Relaxed structures: P6/mmm NdGa2(10-11) on P63/mmc Ru(10-10)

2 cells of NdGa2(10-11) on 4 of Ru(10-10), with [1-210] along [0001]; the film is strained by +0.8% and −4.4% in the plane and +1.3% along its normal. The learned potential PET-MAD placed the film on the substrate, for up to three pairs of terminations. DFT then relaxed up to 6 Å on each side of the interface, with the rest of the substrate held and the rest of the film rigid, and the same atoms of each slab alone.

The interface (20 Ga, 10 Nd and 40 Ru atoms), relaxed in r2SCAN+rVV10:
70
Lattice="0 4.2669 0 -10.7966 0 0 0 0 38.4" pbc="T T F"
Ru -8.097 3.196 7.222
Ru -5.397 3.196 7.222
Ru -2.698 3.196 7.222
Ru 0.001 3.196 7.222
Ru -9.445 1.063 7.883
Ru -6.746 1.063 7.883
Ru -4.047 1.063 7.883
Ru -1.348 1.063 7.883
Ru -9.448 3.199 9.407
Ru -6.749 3.199 9.407
Ru -4.05 3.199 9.407
Ru -1.35 3.199 9.407
Ru -8.098 1.065 10.177
Ru -5.399 1.065 10.177
Ru -2.699 1.065 10.177
Ru 0 1.065 10.177
Ru -8.098 3.2 11.761
Ru -5.399 3.2 11.761
Ru -2.7 3.2 11.761
Ru -0.001 3.2 11.761
Ru -9.444 1.058 12.517
Ru -6.751 1.073 12.521
Ru -4.046 1.074 12.517
Ru -1.353 1.06 12.521
Ru -9.45 3.181 14.107
Ru -6.751 3.217 14.12
Ru -4.052 3.217 14.107
Ru -1.353 3.181 14.12
Ru -10.783 1.053 14.832
Ru -8.113 1.062 14.849
Ru -5.385 1.079 14.832
Ru -2.714 1.07 14.848
Ru -10.782 3.158 16.368
Ru -8.107 3.204 16.408
Ru -5.383 3.24 16.368
Ru -2.708 3.194 16.408
Ru -1.343 1.005 17.07
Ru -6.741 1.127 17.072
Ru -9.476 0.979 17.194
Ru -4.077 1.153 17.193
Ga -8.07 2.208 18.917
Ga -2.671 4.195 18.918
Nd -0.436 2.294 19.398
Nd -5.835 4.11 19.398
Ga -8.976 0.102 19.771
Ga -3.577 2.034 19.771
Ga -5.08 2.091 21.749
Ga -10.478 0.045 21.75
Nd -8.196 2.161 22.139
Nd -2.799 4.242 22.139
Ga -0.492 2.164 22.655
Ga -5.891 4.238 22.655
Ga -7.391 0.002 24.55
Ga -1.992 2.136 24.55
Nd -10.514 0.001 24.977
Nd -5.116 2.135 24.977
Ga -2.841 0.003 25.408
Ga -8.239 2.136 25.408
Ga -9.717 2.131 27.411
Ga -4.319 4.264 27.411
Nd -2.002 2.131 27.772
Nd -7.401 4.264 27.772
Ga -5.028 2.131 28.49
Ga -10.426 4.264 28.49
Ga -6.889 2.127 30.154
Ga -1.49 4.261 30.154
Nd -9.913 2.129 30.811
Nd -4.515 4.263 30.811
Ga -2.442 2.127 31.019
Ga -7.84 4.26 31.019

The strained slab of P6/mmm NdGa2(10-11) alone (20 Ga and 10 Nd atoms), relaxed in r2SCAN+rVV10:
30
Lattice="0 4.2669 0 -10.7966 0 0 0 0 25.6" pbc="T T F"
Ga -2.423 0 6.861
Ga -7.824 2.134 6.855
Nd -5.755 0 7.155
Nd -0.357 2.134 7.154
Ga -8.792 0 7.72
Ga -3.397 2.134 7.718
Ga -10.552 0 9.452
Ga -5.148 2.134 9.457
Nd -2.823 0 10.041
Nd -8.221 2.134 10.039
Ga -5.86 0 10.488
Ga -0.457 2.133 10.491
Ga -7.408 0.001 12.368
Ga -2.01 2.135 12.368
Nd -10.532 0 12.795
Nd -5.134 2.133 12.795
Ga -2.858 0.002 13.227
Ga -8.257 2.135 13.227
Ga -9.734 2.129 15.229
Ga -4.336 4.263 15.229
Nd -2.02 2.13 15.591
Nd -7.418 4.263 15.591
Ga -5.045 2.13 16.308
Ga -10.444 4.263 16.308
Ga -6.906 2.126 17.973
Ga -1.508 4.259 17.973
Nd -9.931 2.128 18.63
Nd -4.532 4.261 18.63
Ga -2.46 2.126 18.838
Ga -7.858 4.259 18.838
